Relaxed surfaces of NiCu3 (Pm-3m)

Miller indices refer to the conventional cell with roughly a = 3.6 Å. A slab's termination, or an adsorbate's site, needn't be the most stable one. Unless it was free, the lattice is the bulk crystal's, which may come from another functional.

A (111) slab with Cl added as an adsorbate (ClCu45Ni15), relaxed in RPBE with the first 36 atoms held:
61
Lattice="7.7129 4.453 0 0 8.9061 0 0 0 22.5367" pbc="T T F"
Cu 1.283 2.228 5.827
Cu 3.859 2.228 5.827
Cu 0 4.45 5.827
Cu 5.142 4.45 5.827
Cu 1.288 6.681 5.827
Cu 3.854 6.681 5.827
Cu 6.43 6.681 5.827
Cu 2.571 8.904 5.827
Cu 6.425 11.134 5.827
Ni 0 0 5.887
Ni 2.571 4.453 5.887
Ni 5.142 8.906 5.887
Cu 1.288 0.744 7.927
Ni 0 2.969 7.912
Cu 2.571 2.966 7.927
Ni 5.142 2.969 7.912
Cu 1.283 5.197 7.927
Cu 3.859 5.197 7.927
Cu 6.425 5.197 7.927
Cu 0 7.419 7.927
Ni 2.571 7.422 7.912
Cu 5.142 7.419 7.927
Cu 3.854 9.65 7.927
Cu 6.43 9.65 7.927
Cu 0 1.484 10.018
Ni 2.571 1.484 10.018
Cu 1.285 3.711 10.018
Cu 3.856 3.711 10.018
Cu 6.427 3.711 10.018
Ni 0 5.937 10.018
Cu 2.571 5.937 10.018
Ni 5.142 5.937 10.018
Cu 1.285 8.164 10.018
Cu 3.856 8.164 10.018
Cu 6.427 8.164 10.018
Cu 5.142 10.39 10.018
Ni 0 0.006 12.11
Cu 1.273 2.235 12.123
Cu 3.849 2.23 12.095
Cu 0 4.45 12.136
Ni 2.565 4.464 12.127
Cu 5.143 4.461 12.095
Cu 1.279 6.668 12.119
Cu 3.863 6.683 12.095
Cu 6.44 6.688 12.123
Cu 2.57 8.914 12.095
Ni 5.148 8.917 12.127
Cu 6.434 11.121 12.119
Ni 5.132 2.987 14.128
Ni 2.581 7.44 14.128
Ni 0 2.942 14.243
Cu 2.598 2.965 14.186
Cu 3.867 5.201 14.191
Cu 6.427 5.192 14.191
Cu 5.114 7.418 14.186
Cu 0 7.46 14.185
Cu 1.285 9.645 14.191
Cu 3.846 9.654 14.191
Cu 1.327 5.217 14.253
Cu 6.386 9.67 14.253
Cl 0 4.27 16.095

A (111) slab with Cl added as an adsorbate (ClCu45Ni15), relaxed in RPBE with the first 36 atoms held:
61
Lattice="7.7129 4.453 0 0 8.9061 0 0 0 22.5367" pbc="T T F"
Cu 1.283 2.228 5.827
Cu 3.859 2.228 5.827
Cu 0 4.45 5.827
Cu 5.142 4.45 5.827
Cu 1.288 6.681 5.827
Cu 3.854 6.681 5.827
Cu 6.43 6.681 5.827
Cu 2.571 8.904 5.827
Cu 6.425 11.134 5.827
Ni 0 0 5.887
Ni 2.571 4.453 5.887
Ni 5.142 8.906 5.887
Cu 1.288 0.744 7.927
Ni 0 2.969 7.912
Cu 2.571 2.966 7.927
Ni 5.142 2.969 7.912
Cu 1.283 5.197 7.927
Cu 3.859 5.197 7.927
Cu 6.425 5.197 7.927
Cu 0 7.419 7.927
Ni 2.571 7.422 7.912
Cu 5.142 7.419 7.927
Cu 3.854 9.65 7.927
Cu 6.43 9.65 7.927
Cu 0 1.484 10.018
Ni 2.571 1.484 10.018
Cu 1.285 3.711 10.018
Cu 3.856 3.711 10.018
Cu 6.427 3.711 10.018
Ni 0 5.937 10.018
Cu 2.571 5.937 10.018
Ni 5.142 5.937 10.018
Cu 1.285 8.164 10.018
Cu 3.856 8.164 10.018
Cu 6.427 8.164 10.018
Cu 5.142 10.39 10.018
Cu 1.289 2.223 12.095
Cu 3.872 2.235 12.131
Ni 2.574 4.449 12.107
Cu 5.15 4.446 12.129
Cu -0.001 4.459 12.096
Ni 7.711 4.452 12.129
Cu 1.267 6.685 12.126
Cu 3.861 6.676 12.096
Cu 6.423 6.661 12.126
Cu 2.569 8.911 12.095
Ni 5.14 8.911 12.107
Cu 6.425 11.143 12.129
Ni 0.013 2.973 14.134
Ni 2.581 7.431 14.134
Cu 1.308 0.755 14.179
Ni 5.105 2.947 14.234
Cu 2.559 2.974 14.192
Cu 1.291 5.182 14.196
Cu 3.821 5.21 14.175
Cu 5.133 7.433 14.196
Cu 3.855 9.635 14.192
Cu 6.423 9.61 14.175
Cu 6.442 5.235 14.263
Cu 0.042 7.415 14.263
Cl 6.191 3.574 16.104

A (111) slab with Cl added as an adsorbate (ClCu45Ni15), relaxed in RPBE with the first 36 atoms held:
61
Lattice="7.7129 4.453 0 0 8.9061 0 0 0 22.5367" pbc="T T F"
Cu 1.283 2.228 5.827
Cu 3.859 2.228 5.827
Cu 0 4.45 5.827
Cu 5.142 4.45 5.827
Cu 1.288 6.681 5.827
Cu 3.854 6.681 5.827
Cu 6.43 6.681 5.827
Cu 2.571 8.904 5.827
Cu 6.425 11.134 5.827
Ni 0 0 5.887
Ni 2.571 4.453 5.887
Ni 5.142 8.906 5.887
Cu 1.288 0.744 7.927
Ni 0 2.969 7.912
Cu 2.571 2.966 7.927
Ni 5.142 2.969 7.912
Cu 1.283 5.197 7.927
Cu 3.859 5.197 7.927
Cu 6.425 5.197 7.927
Cu 0 7.419 7.927
Ni 2.571 7.422 7.912
Cu 5.142 7.419 7.927
Cu 3.854 9.65 7.927
Cu 6.43 9.65 7.927
Cu 0 1.484 10.018
Ni 2.571 1.484 10.018
Cu 1.285 3.711 10.018
Cu 3.856 3.711 10.018
Cu 6.427 3.711 10.018
Ni 0 5.937 10.018
Cu 2.571 5.937 10.018
Ni 5.142 5.937 10.018
Cu 1.285 8.164 10.018
Cu 3.856 8.164 10.018
Cu 6.427 8.164 10.018
Cu 5.142 10.39 10.018
Ni 0.019 0.011 12.148
Cu 1.294 2.222 12.122
Cu 3.848 2.222 12.122
Ni 2.571 4.431 12.148
Cu 5.144 4.457 12.094
Cu 1.283 6.675 12.094
Cu 3.859 6.675 12.094
Cu 6.422 6.679 12.094
Cu 2.571 8.915 12.122
Ni 5.123 8.917 12.148
Cu 7.711 8.911 12.094
Cu 6.432 11.132 12.094
Ni 5.182 2.992 14.113
Ni 2.571 7.375 14.113
Ni 7.673 7.445 14.113
Cu 1.275 5.201 14.198
Cu 3.867 5.201 14.198
Cu 6.417 5.201 14.198
Cu 0 7.409 14.198
Cu 5.142 7.409 14.198
Cu 6.438 9.654 14.198
Cu 1.238 0.715 14.253
Cu 2.571 3.024 14.253
Cu 3.904 9.621 14.253
Cl 2.571 1.484 16.102

A (111) slab with Cl added as an adsorbate (ClCu45Ni15), relaxed in RPBE with the first 36 atoms held:
61
Lattice="7.7129 4.453 0 0 8.9061 0 0 0 22.5367" pbc="T T F"
Cu 1.283 2.228 5.827
Cu 3.859 2.228 5.827
Cu 0 4.45 5.827
Cu 5.142 4.45 5.827
Cu 1.288 6.681 5.827
Cu 3.854 6.681 5.827
Cu 6.43 6.681 5.827
Cu 2.571 8.904 5.827
Cu 6.425 11.134 5.827
Ni 0 0 5.887
Ni 2.571 4.453 5.887
Ni 5.142 8.906 5.887
Cu 1.288 0.744 7.927
Ni 0 2.969 7.912
Cu 2.571 2.966 7.927
Ni 5.142 2.969 7.912
Cu 1.283 5.197 7.927
Cu 3.859 5.197 7.927
Cu 6.425 5.197 7.927
Cu 0 7.419 7.927
Ni 2.571 7.422 7.912
Cu 5.142 7.419 7.927
Cu 3.854 9.65 7.927
Cu 6.43 9.65 7.927
Cu 0 1.484 10.018
Ni 2.571 1.484 10.018
Cu 1.285 3.711 10.018
Cu 3.856 3.711 10.018
Cu 6.427 3.711 10.018
Ni 0 5.937 10.018
Cu 2.571 5.937 10.018
Ni 5.142 5.937 10.018
Cu 1.285 8.164 10.018
Cu 3.856 8.164 10.018
Cu 6.427 8.164 10.018
Cu 5.142 10.39 10.018
Cu 1.294 2.225 12.104
Cu 3.87 2.235 12.128
Cu 5.142 4.437 12.128
Ni 2.574 4.451 12.115
Ni 7.71 4.451 12.115
Cu 1.277 6.678 12.104
Cu 3.862 6.673 12.104
Cu 6.422 6.673 12.104
Cu 2.574 8.914 12.104
Ni 5.142 8.91 12.115
Cu 7.71 8.914 12.104
Cu 6.413 11.141 12.128
Ni 0 2.969 14.136
Ni 2.571 7.422 14.136
Cu 1.283 0.741 14.197
Cu 2.553 2.976 14.202
Cu 1.288 5.194 14.197
Cu 3.841 5.207 14.202
Cu 6.443 5.207 14.202
Cu 0.018 7.429 14.202
Cu 5.142 7.424 14.197
Cu 3.854 9.629 14.202
Cu 6.43 9.629 14.202
Ni 5.142 2.969 14.285
Cl 5.142 2.969 16.428

A (111) slab with OH added as an adsorbate (Cu45HNi15O), relaxed in RPBE with the first 36 atoms held:
62
Lattice="7.7129 4.453 0 0 8.9061 0 0 0 22.5367" pbc="T T F"
Cu 1.283 2.228 5.827
Cu 3.859 2.228 5.827
Cu 0 4.45 5.827
Cu 5.142 4.45 5.827
Cu 1.288 6.681 5.827
Cu 3.854 6.681 5.827
Cu 6.43 6.681 5.827
Cu 2.571 8.904 5.827
Cu 6.425 11.134 5.827
Ni 0 0 5.887
Ni 2.571 4.453 5.887
Ni 5.142 8.906 5.887
Cu 1.288 0.744 7.927
Ni 0 2.969 7.912
Cu 2.571 2.966 7.927
Ni 5.142 2.969 7.912
Cu 1.283 5.197 7.927
Cu 3.859 5.197 7.927
Cu 6.425 5.197 7.927
Cu 0 7.419 7.927
Ni 2.571 7.422 7.912
Cu 5.142 7.419 7.927
Cu 3.854 9.65 7.927
Cu 6.43 9.65 7.927
Cu 0 1.484 10.018
Ni 2.571 1.484 10.018
Cu 1.285 3.711 10.018
Cu 3.856 3.711 10.018
Cu 6.427 3.711 10.018
Ni 0 5.937 10.018
Cu 2.571 5.937 10.018
Ni 5.142 5.937 10.018
Cu 1.285 8.164 10.018
Cu 3.856 8.164 10.018
Cu 6.427 8.164 10.018
Cu 5.142 10.39 10.018
Ni 0 0.005 12.109
Cu 1.273 2.232 12.122
Cu 3.85 2.227 12.091
Cu 0 4.453 12.141
Ni 2.565 4.463 12.13
Cu 5.143 4.459 12.093
Cu 1.28 6.665 12.12
Cu 3.863 6.68 12.091
Cu 6.44 6.685 12.122
Cu 2.57 8.912 12.093
Ni 5.148 8.916 12.13
Cu 6.433 11.118 12.12
Ni 5.128 2.985 14.125
Ni 2.584 7.438 14.125
Ni 0 2.914 14.247
Cu 2.604 2.956 14.182
Cu 3.878 5.195 14.195
Cu 6.428 5.185 14.192
Cu 5.109 7.409 14.182
Cu 0 7.457 14.182
Cu 1.285 9.638 14.192
Cu 3.835 9.648 14.195
Cu 1.367 5.228 14.274
Cu 6.345 9.681 14.274
O 0 4.352 15.583
H 0 4.206 16.543

A (111) slab with OH added as an adsorbate (Cu45HNi15O), relaxed in RPBE with the first 36 atoms held:
62
Lattice="7.7129 4.453 0 0 8.9061 0 0 0 22.5367" pbc="T T F"
Cu 1.283 2.228 5.827
Cu 3.859 2.228 5.827
Cu 0 4.45 5.827
Cu 5.142 4.45 5.827
Cu 1.288 6.681 5.827
Cu 3.854 6.681 5.827
Cu 6.43 6.681 5.827
Cu 2.571 8.904 5.827
Cu 6.425 11.134 5.827
Ni 0 0 5.887
Ni 2.571 4.453 5.887
Ni 5.142 8.906 5.887
Cu 1.288 0.744 7.927
Ni 0 2.969 7.912
Cu 2.571 2.966 7.927
Ni 5.142 2.969 7.912
Cu 1.283 5.197 7.927
Cu 3.859 5.197 7.927
Cu 6.425 5.197 7.927
Cu 0 7.419 7.927
Ni 2.571 7.422 7.912
Cu 5.142 7.419 7.927
Cu 3.854 9.65 7.927
Cu 6.43 9.65 7.927
Cu 0 1.484 10.018
Ni 2.571 1.484 10.018
Cu 1.285 3.711 10.018
Cu 3.856 3.711 10.018
Cu 6.427 3.711 10.018
Ni 0 5.937 10.018
Cu 2.571 5.937 10.018
Ni 5.142 5.937 10.018
Cu 1.285 8.164 10.018
Cu 3.856 8.164 10.018
Cu 6.427 8.164 10.018
Cu 5.142 10.39 10.018
Cu 1.3 2.232 12.128
Cu 3.853 2.239 12.131
Cu 5.129 4.449 12.131
Cu 0.002 4.458 12.094
Ni 2.573 4.452 12.135
Cu 1.282 6.676 12.094
Cu 3.859 6.664 12.128
Cu 6.419 6.678 12.093
Cu 2.568 8.914 12.093
Ni 5.144 8.913 12.103
Cu 6.413 11.141 12.129
Ni 7.708 13.354 12.103
Ni 2.55 7.436 14.132
Ni 7.69 7.433 14.132
Cu 1.256 5.212 14.178
Cu 6.463 5.217 14.169
Cu 0.006 7.427 14.192
Cu 5.151 7.445 14.2
Cu 1.27 9.629 14.2
Cu 3.855 9.606 14.169
Cu 6.425 9.641 14.192
Ni 5.188 11.848 14.228
Cu 2.485 2.936 14.282
Cu 3.842 5.286 14.282
O 3.971 3.644 15.579
H 4.133 3.548 16.532

A (111) slab with OH added as an adsorbate (Cu45HNi15O), relaxed in RPBE with the first 36 atoms held:
62
Lattice="7.7129 4.453 0 0 8.9061 0 0 0 22.5367" pbc="T T F"
Cu 1.283 2.228 5.827
Cu 3.859 2.228 5.827
Cu 0 4.45 5.827
Cu 5.142 4.45 5.827
Cu 1.288 6.681 5.827
Cu 3.854 6.681 5.827
Cu 6.43 6.681 5.827
Cu 2.571 8.904 5.827
Cu 6.425 11.134 5.827
Ni 0 0 5.887
Ni 2.571 4.453 5.887
Ni 5.142 8.906 5.887
Cu 1.288 0.744 7.927
Ni 0 2.969 7.912
Cu 2.571 2.966 7.927
Ni 5.142 2.969 7.912
Cu 1.283 5.197 7.927
Cu 3.859 5.197 7.927
Cu 6.425 5.197 7.927
Cu 0 7.419 7.927
Ni 2.571 7.422 7.912
Cu 5.142 7.419 7.927
Cu 3.854 9.65 7.927
Cu 6.43 9.65 7.927
Cu 0 1.484 10.018
Ni 2.571 1.484 10.018
Cu 1.285 3.711 10.018
Cu 3.856 3.711 10.018
Cu 6.427 3.711 10.018
Ni 0 5.937 10.018
Cu 2.571 5.937 10.018
Ni 5.142 5.937 10.018
Cu 1.285 8.164 10.018
Cu 3.856 8.164 10.018
Cu 6.427 8.164 10.018
Cu 5.142 10.39 10.018
Ni 0.015 0.008 12.149
Cu 1.296 2.221 12.128
Cu 3.846 2.221 12.128
Ni 2.571 4.436 12.149
Cu 0.001 4.457 12.092
Cu 5.141 4.457 12.092
Cu 1.281 6.678 12.092
Cu 3.861 6.678 12.092
Cu 6.424 6.676 12.092
Cu 2.571 8.918 12.128
Ni 5.127 8.914 12.149
Cu 6.431 11.129 12.092
Ni 5.185 2.993 14.11
Ni 2.571 7.372 14.11
Ni 7.67 7.446 14.11
Cu 1.273 5.211 14.2
Cu 3.869 5.211 14.2
Cu 6.407 5.199 14.2
Cu 5.149 7.403 14.2
Cu 6.448 9.652 14.2
Cu 7.706 11.856 14.2
Cu 1.2 0.693 14.259
Cu 2.571 3.067 14.259
Cu 3.942 9.599 14.259
O 2.571 1.484 15.561
H 2.571 1.484 16.531

A (111) slab with OH added as an adsorbate (Cu45HNi15O), relaxed in RPBE with the first 36 atoms held:
62
Lattice="7.7129 4.453 0 0 8.9061 0 0 0 22.5367" pbc="T T F"
Cu 1.283 2.228 5.827
Cu 3.859 2.228 5.827
Cu 0 4.45 5.827
Cu 5.142 4.45 5.827
Cu 1.288 6.681 5.827
Cu 3.854 6.681 5.827
Cu 6.43 6.681 5.827
Cu 2.571 8.904 5.827
Cu 6.425 11.134 5.827
Ni 0 0 5.887
Ni 2.571 4.453 5.887
Ni 5.142 8.906 5.887
Cu 1.288 0.744 7.927
Ni 0 2.969 7.912
Cu 2.571 2.966 7.927
Ni 5.142 2.969 7.912
Cu 1.283 5.197 7.927
Cu 3.859 5.197 7.927
Cu 6.425 5.197 7.927
Cu 0 7.419 7.927
Ni 2.571 7.422 7.912
Cu 5.142 7.419 7.927
Cu 3.854 9.65 7.927
Cu 6.43 9.65 7.927
Cu 0 1.484 10.018
Ni 2.571 1.484 10.018
Cu 1.285 3.711 10.018
Cu 3.856 3.711 10.018
Cu 6.427 3.711 10.018
Ni 0 5.937 10.018
Cu 2.571 5.937 10.018
Ni 5.142 5.937 10.018
Cu 1.285 8.164 10.018
Cu 3.856 8.164 10.018
Cu 6.427 8.164 10.018
Cu 5.142 10.39 10.018
Cu 1.286 2.225 12.091
Cu 3.868 2.233 12.121
Cu 5.137 4.448 12.142
Cu 0.001 4.464 12.096
Ni 2.577 4.464 12.13
Cu 1.281 6.678 12.096
Cu 3.862 6.657 12.134
Cu 6.418 6.68 12.097
Ni 0 8.903 12.106
Cu 2.576 8.911 12.097
Ni 5.141 8.913 12.111
Cu 6.409 11.142 12.133
Ni 0.001 2.994 14.129
Ni 2.564 7.426 14.131
Cu 2.519 2.951 14.164
Cu 1.272 5.205 14.193
Cu 6.5 5.235 14.168
Cu 0.018 7.428 14.188
Cu 5.15 7.45 14.192
Cu 1.298 9.642 14.195
Cu 3.855 9.635 14.195
Cu 6.422 9.653 14.193
Cu 3.824 5.23 14.325
Ni 5.141 11.853 14.28
O 4.715 4.076 15.776
H 4.082 3.686 16.405
